Relaxed structures from a DFT study of these cases:
- an O vacancy with added 2 F near the interface of amorphous HfO2 on amorphous InGaZn4O7
- an O vacancy near the interface of amorphous HfO2 on amorphous InGaZn4O7

They can include metastable forms and reference structures, such as a clean host or a free molecule. Learned potentials proposed many of the starting structures, and made any amorphous part.

A periodic cell (F2Ga11Hf40In11O156Zn44), relaxed in r2SCAN:
264
Lattice="11 0 0 0 11 0 0 0 26.5684" pbc="T T T"
O 4.378 8.602 0.118
O 2.934 6.465 0.644
O 10.938 7.12 0.563
In 1.499 2.527 0.82
O 6.745 8.956 0.93
O 9.697 9.495 0.901
Zn 0.124 10.8 1.04
Zn 7.321 7.103 1.119
O 6.157 5.542 1.328
Zn 5.892 1.791 1.444
O 1.279 4.478 1.447
Zn 2.846 8.358 1.439
O 1.85 9.965 1.397
O 5.18 10.971 1.52
In 7.961 10.501 1.598
O 10.856 1.587 2.002
Zn 4.407 6.014 1.97
Zn 3.319 0.048 2.095
Zn 10.138 7.923 2.186
O 7.796 1.442 2.294
O 2.635 1.849 2.44
Zn 5.507 9.132 2.527
O 5.41 3.215 2.628
O 8.886 4.127 2.676
Zn 6.914 4.362 2.704
Ga 9.292 2.363 2.759
O 8.398 7.256 2.791
O 4.201 7.788 2.883
Zn 1.462 5.166 3.197
O 3.443 5.391 3.586
O 0.095 6.492 3.642
O 7.027 9.953 3.588
Zn 0.978 1.813 3.674
In 3.721 3.192 3.745
O 10.238 9.169 3.919
O 3.975 10.555 3.955
In 9.006 5.717 4.124
Zn 5.759 0.204 4.403
O 1.691 3.495 4.408
O 9.933 1.865 4.501
Zn 8.185 8.705 4.485
O 7.067 4.868 4.636
Ga 3.571 7.01 4.626
O 2.168 8.363 4.578
Zn 10.114 10.938 4.722
Ga 0.388 7.941 4.752
O 5.001 2.005 5.039
O 1.267 0.304 5.063
Ga 2.739 10.038 5.144
Zn 6.336 3.326 5.445
O 8.213 7.205 5.681
Zn 0.971 4.684 5.849
O 5.003 7.364 5.755
O 9.978 4.96 5.861
Zn 9.514 3.057 6.083
O 2.334 6.063 6.111
Zn 6.471 6.107 6.115
O 8.874 10.369 6.111
O 5.996 10.79 6.412
Ga 1.163 1.389 6.59
O 0.057 7.9 6.556
O 7.735 2.401 6.726
Zn 4.672 1.271 6.789
O 5.279 4.43 6.821
Ga 7.669 0.486 6.939
O 0.418 3.018 6.889
Zn 5.322 8.936 6.854
O 3.311 9.565 6.867
In 9.358 6.573 7.343
Zn 10.246 9.567 7.347
O 2.82 1.185 7.381
Zn 3.648 5.28 7.357
Zn 1.874 7.636 7.489
O 0.044 0.358 7.642
O 7.47 5.613 8.006
In 6.527 3.66 8.411
Ga 2.626 10.521 8.426
O 5.213 1.965 8.536
O 3.314 6.871 8.618
O 6.198 8.382 8.617
Zn 0.596 3.909 8.676
O 10.601 5.564 8.699
O 9.419 8.405 8.721
O 1.397 9.165 8.738
O 7.662 0.284 8.764
O 2.552 4.132 8.83
Zn 3.306 2.373 9.174
Ga 0.165 0.972 9.38
Zn 4.35 8.351 9.475
Zn 5.75 0.455 9.62
O 4.11 10.28 9.616
In 6.528 6.495 9.726
O 1.968 0.812 9.803
O 10.629 2.641 9.792
In 7.89 9.423 9.8
O 5.292 4.724 9.899
In 3.264 5.54 10.313
In 0.02 8.995 10.308
O 10.028 10.927 10.331
O 7.354 3.118 10.434
Ga 10.257 5.949 10.438
Zn 8.232 1.378 10.495
O 8.384 6.117 10.836
O 0.65 7.08 10.9
O 4.659 7.057 10.926
O 3.986 2.119 11.066
O 6.886 0.002 11.171
F 6.785 8.207 11.157
Zn 5.542 3.351 11.357
In 3.249 0.065 11.519
O 9.201 8.858 11.518
Zn 8.402 4.288 11.624
Zn 10.755 2.628 11.744
O 10.417 4.573 11.691
O 1.589 9.774 11.874
O 2.326 4.726 12.033
F 4.684 9.444 12.129
Zn 1.884 7.891 12.247
O 9.12 1.609 12.349
Zn 2.638 2.818 12.258
Zn 9.416 10.641 12.275
Zn 8.28 7.422 12.48
Ga 4.994 7.705 12.706
O 1.068 1.777 12.886
Zn 6.281 10.919 13.039
Zn 0.508 5.431 13.066
O 5.159 4.021 13.178
O 3.37 7.026 13.188
O 4.28 0.604 13.373
O 6.518 6.997 13.428
O 8.216 4.135 13.554
Zn 3.482 5.057 13.7
Zn 1.016 10.827 13.666
O 1.04 7.126 13.814
O 6.66 1.722 13.941
Ga 8.383 2.329 13.939
O 9.392 6.653 13.876
O 10.2 10.029 13.938
Zn 6.515 5.085 14
O 2.984 3.008 14.257
O 7.212 9.689 14.285
Zn 10.513 8.134 14.448
O 10.928 4.217 14.59
Hf 4.887 2.29 14.714
O 4.697 8.447 14.749
O 2.228 9.726 14.754
Zn 4.117 10.316 14.9
Hf 1.142 2.641 14.98
Hf 2.598 7.686 15.165
O 9.446 1.597 15.258
Hf 9.274 5.251 15.308
O 1.05 0.8 15.55
O 2.976 5.715 15.537
Hf 6.588 7.916 15.529
Hf 8.795 10.378 15.452
O 7.272 5.927 15.634
O 5.075 3.812 16.043
O 4.763 0.784 16.116
O 0.719 8.013 16.146
O 8.575 8.379 16.068
O 8.161 3.773 16.215
O 7.574 0.53 16.589
O 10.295 10.024 16.742
O 1.864 3.264 16.762
Hf 1.373 10.194 16.82
O 5.366 6.593 16.985
O 3.022 8.766 16.992
O 9.824 6.024 17.068
O 6.006 9.129 17.085
Hf 3.34 4.674 17.222
Hf 8.755 2.136 17.265
Hf 6.601 4.768 17.375
Hf 10.231 7.98 17.522
Hf 5.875 0.101 17.718
O 1.923 0.654 18.066
O 10.274 3.532 18.055
Hf 4.474 7.95 18.137
O 10.142 1.055 18.353
O 7.26 2.913 18.366
O 2.985 6.288 18.432
Hf 0.914 2.268 18.506
O 4.902 4.313 18.519
O 0.593 9.226 18.631
O 7.7 5.872 18.728
O 8.848 8.665 18.939
O 4.664 9.924 18.952
O 7.463 0.299 19.069
O 5.11 1.526 19.236
O 2.315 3.835 19.165
Hf 9.587 5.131 19.173
O 0.18 6.682 19.212
Hf 9.31 10.633 19.603
O 5.609 7.449 19.83
Hf 4.193 3.263 20.1
Hf 1.793 5.675 20.127
Hf 7.659 7.685 20.264
Hf 7.204 2.035 20.363
O 8.654 3.658 20.407
O 0.636 2.017 20.508
Hf 1.124 8.879 20.47
Hf 4.374 0.009 20.578
O 2.414 10.387 20.661
O 10.931 4.667 20.766
O 2.671 7.555 20.768
O 8.971 1.153 20.883
O 8.947 6.399 20.955
O 10.845 10.377 21.042
O 5.889 3.462 21.127
O 3.354 1.72 21.193
O 3.502 4.935 21.247
O 8.324 9.533 21.287
O 6.162 0.547 21.468
Hf 10.026 2.77 21.571
Hf 4.692 7.381 21.685
Hf 1.593 0.818 21.899
O 4.736 9.448 21.874
O 10.95 7.948 22.045
O 6.722 7.965 22.153
O 1.368 5.867 22.363
Hf 10.167 5.91 22.503
O 7.804 2.545 22.689
O 5.723 5.89 22.654
Hf 6.631 10.016 22.688
O 1.635 3.091 22.878
Hf 9.93 9.872 22.882
O 10.817 1.133 22.984
Hf 6.499 4.076 23.013
O 1.49 9.709 23.019
O 10.26 3.942 23.231
Hf 2.843 4.542 23.163
O 3.593 7.368 23.393
Hf 1.554 7.668 23.443
O 8.249 5.482 23.476
O 4.578 3.461 23.636
O 8.293 10.884 23.562
O 2.451 0.905 23.789
O 8.858 8.254 23.775
Hf 7.1 7.09 24.108
O 5.706 0.618 24.266
Hf 0.444 2.467 24.528
O 10.953 6.732 24.491
O 6.088 8.913 24.496
Hf 7.726 1.49 24.652
O 2.437 5.679 24.821
O 10.728 9.733 24.816
Hf 4.065 1.852 24.877
Zn 9.082 4.157 24.93
O 7.138 3.562 25.004
Hf 1.821 10.41 25.033
O 9.498 2.102 25.159
O 5.597 6.111 25.262
O 2.107 8.393 25.281
O 2.349 2.951 25.496
Hf 3.899 7.142 25.467
O 10.935 4.133 25.743
Hf 9.842 8.11 25.66
O 3.646 0.026 25.826
O 8.173 7.021 25.923
O 0.813 0.909 26.048
Hf 5.551 10.174 26.074
O 7.28 0.368 26.316
Zn 5.876 4.395 26.293
O 5.04 2.62 26.43
Hf 1.071 5.661 26.387

A periodic cell (F2Ga11Hf40In11O156Zn44), relaxed in r2SCAN:
264
Lattice="11 0 0 0 11 0 0 0 26.5684" pbc="T T T"
O 4.392 8.61 0.137
O 10.946 7.112 0.553
O 2.956 6.465 0.66
In 1.473 2.51 0.856
O 6.769 8.962 0.923
O 9.714 9.49 0.877
Zn 7.341 7.104 1.119
Zn 0.149 10.782 1.059
O 6.173 5.546 1.317
O 1.875 9.964 1.427
Zn 5.894 1.796 1.451
O 1.282 4.474 1.477
Zn 2.87 8.358 1.465
O 5.178 10.976 1.524
In 7.984 10.504 1.594
O 10.855 1.568 2.025
Zn 4.425 6.007 1.986
Zn 3.328 0.052 2.145
Zn 10.154 7.915 2.183
O 7.795 1.44 2.307
O 2.627 1.849 2.48
Zn 5.535 9.126 2.519
O 5.393 3.249 2.594
O 8.903 4.123 2.672
Zn 6.928 4.367 2.697
Ga 9.294 2.358 2.775
O 8.416 7.247 2.789
O 4.232 7.789 2.888
Zn 1.461 5.169 3.224
O 3.442 5.408 3.614
O 0.107 6.505 3.647
O 7.046 9.947 3.584
Zn 0.977 1.831 3.717
In 3.728 3.208 3.753
O 10.246 9.172 3.91
O 3.986 10.56 3.995
In 9.04 5.707 4.132
Zn 5.784 0.214 4.39
O 1.707 3.519 4.439
O 9.944 1.867 4.514
Zn 8.2 8.691 4.485
O 7.1 4.862 4.626
Ga 3.602 7.019 4.638
O 2.183 8.344 4.566
Zn 10.116 10.933 4.734
Ga 0.394 7.954 4.764
O 5.023 2.027 5.022
O 1.26 0.281 5.076
Ga 2.737 10.019 5.162
Zn 6.365 3.331 5.442
O 8.257 7.188 5.683
O 5.05 7.367 5.721
Zn 1.041 4.704 5.919
O 10.034 4.96 5.87
Zn 9.542 3.064 6.099
Zn 6.516 6.115 6.112
O 8.875 10.364 6.116
O 2.403 6.09 6.258
O 6.005 10.825 6.393
Ga 1.163 1.35 6.615
O 0.083 7.923 6.566
O 7.756 2.389 6.737
Zn 4.661 1.276 6.76
O 5.327 4.464 6.811
Zn 5.363 8.962 6.767
O 0.447 2.996 6.888
O 3.3 9.495 6.876
Ga 7.682 0.473 6.97
O 2.829 1.128 7.371
In 9.431 6.581 7.353
Zn 10.228 9.564 7.374
Zn 3.734 5.303 7.507
Zn 1.952 7.656 7.558
O 0.03 0.349 7.672
O 7.593 5.52 7.99
In 6.543 3.622 8.375
O 6.323 8.344 8.384
Ga 2.655 10.471 8.442
O 5.19 1.98 8.508
Zn 0.607 3.863 8.669
O 10.784 5.611 8.662
O 9.409 8.41 8.744
O 7.661 0.243 8.797
O 1.392 9.152 8.78
O 2.548 4.151 8.862
O 3.425 6.955 8.858
Zn 3.31 2.389 9.183
Ga 0.191 0.944 9.412
Zn 4.641 8.363 9.479
Zn 5.728 0.501 9.612
O 4.148 10.268 9.609
In 6.723 6.341 9.717
O 2.007 0.821 9.793
O 10.64 2.618 9.79
O 5.162 4.832 9.763
In 7.699 9.297 9.814
In 10.944 8.953 10.318
O 7.337 3.139 10.373
In 3.183 5.53 10.408
Ga 10.422 5.919 10.413
O 10.108 10.892 10.398
Zn 8.161 1.366 10.486
O 8.628 6.25 10.747
O 6.068 7.952 10.886
O 0.688 7.124 11.006
O 3.998 2.176 11.077
O 6.797 10.97 11.17
Zn 5.523 3.505 11.342
In 3.24 0.1 11.493
O 8.958 8.893 11.505
Zn 8.43 4.352 11.583
Zn 10.744 2.625 11.744
O 10.448 4.563 11.695
F 6.589 5.314 11.773
O 1.592 9.81 11.924
O 2.219 4.646 12.1
O 3.75 6.757 12.146
Zn 2.148 7.973 12.167
F 4.377 9.374 12.164
Zn 9.375 10.65 12.245
O 9.073 1.615 12.308
Zn 2.642 2.771 12.317
Zn 8.38 7.341 12.486
Ga 5.229 7.768 12.594
O 1.027 1.764 12.912
Zn 6.253 10.995 13.033
Zn 0.517 5.489 13.096
O 5.087 3.971 13.279
O 4.286 0.585 13.364
O 6.677 7.142 13.512
O 8.296 4.161 13.579
Zn 3.496 5.14 13.583
Zn 1.02 10.809 13.675
O 1.409 7.17 13.764
O 6.659 1.757 13.937
Ga 8.382 2.352 13.913
Zn 6.541 5.093 13.895
O 9.624 6.658 13.855
O 10.184 9.983 13.877
O 2.96 2.924 14.303
Zn 10.751 8.152 14.342
O 7.08 9.735 14.301
O 10.961 4.263 14.64
O 4.527 8.255 14.592
Hf 4.873 2.297 14.715
O 2.21 9.727 14.879
Zn 4.115 10.268 14.855
Hf 1.118 2.639 14.977
O 9.411 1.566 15.226
Hf 9.288 5.256 15.323
O 3.084 5.715 15.412
Hf 2.588 7.697 15.404
Hf 8.725 10.364 15.367
Hf 6.528 7.864 15.535
O 0.987 0.807 15.571
O 7.268 5.891 15.612
O 4.742 0.749 16.099
O 5.082 3.772 16.093
O 8.463 8.371 16.07
O 8.21 3.766 16.245
O 0.667 7.948 16.16
O 7.553 0.508 16.561
O 10.241 9.994 16.625
O 1.858 3.285 16.762
Hf 1.308 10.261 16.863
O 5.374 6.623 16.981
O 5.839 9.156 16.978
O 9.811 6.041 17.111
Hf 3.378 4.638 17.151
O 2.932 8.793 17.154
Hf 8.749 2.089 17.257
Hf 6.619 4.735 17.381
Hf 10.103 8.036 17.47
Hf 5.86 0.11 17.694
O 1.947 0.689 18.069
O 10.276 3.529 18.076
Hf 4.477 7.951 18.192
O 10.179 1.036 18.306
O 2.969 6.262 18.303
O 7.255 2.896 18.356
Hf 0.925 2.302 18.512
O 4.899 4.322 18.525
O 7.693 5.838 18.741
O 0.348 9.373 18.65
O 8.742 8.677 18.903
O 7.513 0.322 19.023
O 4.75 9.897 18.985
O 5.096 1.512 19.22
O 2.334 3.824 19.169
Hf 9.585 5.132 19.184
O 0.258 6.818 19.291
Hf 9.363 10.614 19.58
O 5.633 7.428 19.832
Hf 4.201 3.249 20.094
Hf 1.835 5.683 20.084
Hf 7.663 7.693 20.297
Hf 7.225 2.013 20.35
O 8.668 3.656 20.395
Hf 1.08 8.797 20.394
O 0.66 2.007 20.513
O 2.746 7.574 20.62
O 2.403 10.327 20.578
Hf 4.364 10.989 20.575
O 10.966 4.675 20.734
O 9.006 1.139 20.855
O 8.985 6.411 20.941
O 5.9 3.437 21.118
O 10.885 10.359 21.059
O 3.343 1.687 21.197
O 3.553 4.991 21.195
O 8.361 9.521 21.282
O 6.172 0.526 21.439
Hf 10.045 2.758 21.564
Hf 4.691 7.387 21.677
Hf 1.594 0.732 21.864
O 4.709 9.453 21.901
O 10.96 7.992 22.059
O 6.711 7.992 22.161
O 1.401 5.941 22.318
Hf 10.212 5.905 22.485
O 5.741 5.89 22.637
O 7.832 2.536 22.667
Hf 6.596 10.043 22.726
O 10.843 1.16 22.95
Hf 9.894 9.874 22.857
O 1.719 3.236 22.95
Hf 6.538 4.077 22.991
O 1.632 9.727 23.02
Hf 2.936 4.667 23.145
O 10.295 3.951 23.204
O 8.27 5.491 23.449
O 3.569 7.292 23.368
Hf 1.54 7.711 23.468
O 4.616 3.486 23.639
O 8.287 10.893 23.557
O 2.369 0.989 23.804
O 8.838 8.271 23.782
Hf 7.106 7.083 24.103
O 5.726 0.596 24.235
Hf 0.534 2.465 24.503
O 10.951 6.725 24.474
O 6.059 8.894 24.508
Hf 7.752 1.506 24.661
O 10.776 9.682 24.75
Hf 4.066 1.885 24.866
Zn 9.136 4.144 24.905
O 2.449 5.677 24.856
O 7.183 3.578 24.983
Hf 1.845 10.427 25.033
O 9.541 2.097 25.108
O 5.597 6.108 25.251
O 2.14 8.403 25.293
Hf 3.907 7.154 25.481
O 2.396 2.918 25.591
O 10.98 4.111 25.738
Hf 9.847 8.103 25.651
O 3.67 0.029 25.78
O 8.182 7.009 25.915
O 0.812 0.887 26.057
Hf 5.562 10.18 26.076
O 7.298 0.371 26.312
Zn 5.908 4.399 26.278
O 5.115 2.599 26.39
Hf 1.091 5.642 26.413

A periodic cell (F2Ga11Hf40In11O156Zn44), relaxed in HSE06:
264
Lattice="11 0 0 0 11 0 0 0 26.5684" pbc="T T T"
O 4.384 8.584 0.121
O 2.933 6.449 0.635
O 10.942 7.085 0.55
In 1.46 2.503 0.811
O 6.755 8.933 0.914
O 9.693 9.466 0.9
Zn 0.128 10.771 1.029
Zn 7.314 7.066 1.086
O 6.141 5.521 1.311
Zn 5.889 1.751 1.415
O 1.276 4.454 1.432
Zn 2.836 8.338 1.417
O 1.845 9.944 1.423
O 5.149 10.939 1.499
In 7.957 10.472 1.569
O 10.844 1.563 2.001
Zn 4.397 6.006 1.963
Zn 3.302 0.04 2.118
Zn 10.132 7.879 2.17
O 7.798 1.391 2.28
O 2.603 1.839 2.43
Zn 5.494 9.114 2.477
O 5.378 3.203 2.555
Ga 9.277 2.333 2.737
O 8.868 4.091 2.651
Zn 6.891 4.338 2.686
O 8.395 7.191 2.768
O 4.19 7.779 2.88
Zn 1.457 5.143 3.18
O 3.437 5.375 3.58
O 0.079 6.46 3.643
O 6.996 9.91 3.581
Zn 0.962 1.794 3.686
In 3.714 3.176 3.69
O 10.186 9.127 3.92
O 3.927 10.577 3.994
In 9.016 5.653 4.103
O 1.7 3.479 4.397
Zn 8.142 8.584 4.37
Zn 5.736 0.127 4.45
O 9.896 1.849 4.483
O 7.079 4.818 4.616
Ga 3.568 6.997 4.609
O 2.135 8.327 4.559
Ga 0.353 7.913 4.749
Zn 10.029 10.912 4.681
O 5.022 2.014 4.969
O 1.171 0.241 5.052
Ga 2.677 10.01 5.136
Zn 6.348 3.304 5.466
O 8.227 7.145 5.644
O 5.008 7.345 5.726
O 9.99 4.913 5.846
Zn 0.994 4.628 5.859
Zn 9.489 3.014 6.081
O 2.344 6.048 6.128
Zn 6.475 6.085 6.072
O 8.811 10.429 6.116
O 5.928 10.803 6.502
Ga 1.06 1.283 6.61
O 0.033 7.888 6.551
Zn 4.564 1.351 6.686
O 7.707 2.366 6.786
O 5.283 4.439 6.819
O 3.265 9.452 6.831
O 0.383 2.946 6.884
Zn 5.272 8.881 6.893
Ga 7.623 0.467 7.02
O 2.759 1.059 7.249
In 9.377 6.506 7.304
Zn 10.121 9.537 7.263
Zn 3.66 5.289 7.41
Zn 1.988 7.647 7.416
O -0.001 0.268 7.719
O 7.498 5.553 7.955
O 5.053 2.057 8.441
In 6.469 3.659 8.402
Ga 2.648 10.455 8.395
O 9.285 8.364 8.62
Zn 0.533 3.854 8.662
O 10.557 5.52 8.726
O 3.402 6.861 8.668
O 6.155 8.3 8.653
O 1.485 9.061 8.734
O 2.483 4.206 8.816
O 7.559 0.163 8.871
Zn 3.178 2.421 9.133
Zn 5.654 0.373 9.181
Ga 0.242 0.85 9.47
O 4.15 10.218 9.544
Zn 4.393 8.27 9.621
O 2.076 0.777 9.695
In 6.7 6.387 9.7
O 10.798 2.545 9.875
In 7.769 9.208 9.947
O 5.196 4.95 10.002
In 10.932 8.716 10.014
O 7.222 3.136 10.323
In 3.106 5.6 10.347
Ga 10.328 5.858 10.505
O 10.344 10.675 10.467
Zn 7.957 1.356 10.649
O 8.461 5.845 10.847
O 0.838 6.974 10.786
F 5.665 1.014 11.097
O 3.636 2.441 11.069
O 6.612 7.82 11.244
Zn 5.415 3.354 11.28
In 3.502 0.293 11.429
O 3.85 7.426 11.421
O 9.339 8.399 11.373
O 7.713 10.642 11.528
Zn 8.476 4.077 11.689
Zn 10.831 2.639 11.812
O 10.616 4.599 11.807
Zn 2.1 8.148 11.945
O 1.969 10.043 12.036
F 5.064 9.744 12.126
O 9.01 2.11 12.207
O 2.462 4.925 12.248
Zn 9.466 10.228 12.153
Zn 8.202 7.164 12.432
Zn 2.517 2.941 12.469
Ga 5.207 7.926 12.62
Zn 6.498 10.918 13.027
Zn 0.698 5.6 13.092
O 0.988 1.895 13.214
O 5.23 3.942 13.158
O 4.159 0.801 13.433
Zn 1.079 10.891 13.544
O 1.406 7.408 13.579
O 8.24 4.244 13.7
O 6.335 6.906 13.669
Zn 3.679 5.006 13.786
O 6.725 1.653 13.946
Ga 8.396 2.407 13.942
O 9.458 6.739 13.896
O 10.249 10.054 13.856
Zn 6.483 4.991 14.238
Zn 10.677 8.17 14.261
O 7.187 9.583 14.346
O 3.033 3.111 14.415
O 4.35 8.505 14.374
Hf 4.946 2.273 14.668
O 0.078 4.459 14.719
Zn 4.029 10.435 14.833
O 2.058 10.125 15.083
O 9.383 1.523 15.191
Hf 1.186 2.876 15.171
O 3.135 5.978 15.346
Hf 2.508 7.907 15.286
Hf 9.331 5.354 15.377
Hf 8.806 10.367 15.401
Hf 6.63 7.897 15.561
O 7.379 5.974 15.815
O 5.294 3.967 15.893
O 0.615 7.801 16.02
O 4.815 0.843 16.124
O 8.531 8.398 16.168
O 8.328 3.784 16.266
O 0.782 1.403 16.365
O 7.651 0.449 16.644
O 10.368 10.007 16.583
O 2.057 3.627 16.851
O 5.837 9.149 16.946
O 5.273 6.598 16.955
Hf 3.582 4.947 17.097
O 2.92 8.827 17.092
Hf 1.352 10.473 17.052
Hf 8.893 2.084 17.24
O 9.846 6.052 17.219
Hf 6.725 4.667 17.427
Hf 10.219 8.048 17.483
Hf 5.908 0.126 17.723
O 10.327 3.512 18.096
Hf 4.472 7.996 18.16
O 2.188 0.726 18.324
O 7.325 2.809 18.31
O 10.178 0.973 18.398
Hf 1.038 2.34 18.435
O 4.943 4.241 18.446
O 3.037 6.33 18.426
O 0.509 9.336 18.608
O 7.689 5.814 18.794
O 8.846 8.645 18.949
O 4.74 9.922 18.946
O 7.45 0.233 19.116
O 5.142 1.514 19.241
Hf 9.602 5.129 19.215
O 2.31 3.803 19.337
O 0.317 6.842 19.352
Hf 9.315 10.611 19.64
O 5.63 7.459 19.813
Hf 4.191 3.227 20.072
Hf 1.833 5.651 20.171
Hf 7.675 7.676 20.292
Hf 7.204 1.988 20.372
O 8.675 3.621 20.377
Hf 1.075 8.754 20.427
O 0.641 1.982 20.476
Hf 4.359 10.972 20.572
O 2.416 10.279 20.659
O 10.95 4.678 20.755
O 2.7 7.55 20.781
O 8.97 1.122 20.905
O 8.984 6.387 20.951
O 5.897 3.441 21.099
O 10.864 10.308 21.051
O 3.36 1.673 21.183
O 3.594 4.995 21.237
O 8.34 9.495 21.311
O 6.141 0.518 21.471
Hf 10.064 2.729 21.532
Hf 4.7 7.34 21.674
Hf 1.584 0.745 21.827
O 4.74 9.414 21.865
O 10.958 7.925 22.072
O 6.722 7.945 22.154
O 1.399 5.859 22.351
Hf 10.194 5.878 22.508
O 7.782 2.497 22.672
O 5.756 5.87 22.665
Hf 6.606 10.002 22.707
O 10.839 1.13 22.933
O 1.704 3.156 22.901
Hf 9.921 9.83 22.882
Hf 6.519 4.043 22.992
O 1.515 9.684 23.036
O 10.289 3.906 23.191
Hf 2.922 4.583 23.152
O 3.607 7.306 23.386
Hf 1.574 7.659 23.442
O 8.277 5.454 23.459
O 4.609 3.437 23.626
O 8.293 10.843 23.567
O 2.378 0.924 23.774
O 8.866 8.216 23.777
Hf 7.109 7.052 24.097
O 5.719 0.556 24.242
Hf 0.508 2.435 24.478
O 10.978 6.7 24.486
O 6.08 8.867 24.496
Hf 7.74 1.467 24.637
Hf 4.052 1.828 24.846
O 2.466 5.651 24.832
O 10.733 9.692 24.809
Zn 9.12 4.099 24.898
O 7.166 3.541 24.98
Hf 1.816 10.393 25.011
O 9.525 2.069 25.099
O 5.602 6.089 25.259
O 2.129 8.374 25.271
O 2.381 2.896 25.534
Hf 3.912 7.127 25.467
O 10.976 4.085 25.717
Hf 9.85 8.072 25.651
O 3.651 10.988 25.76
O 8.187 6.984 25.909
O 0.811 0.88 26.041
Hf 5.552 10.152 26.053
O 7.273 0.351 26.307
Zn 5.884 4.36 26.268
O 5.08 2.565 26.37
Hf 1.081 5.628 26.369
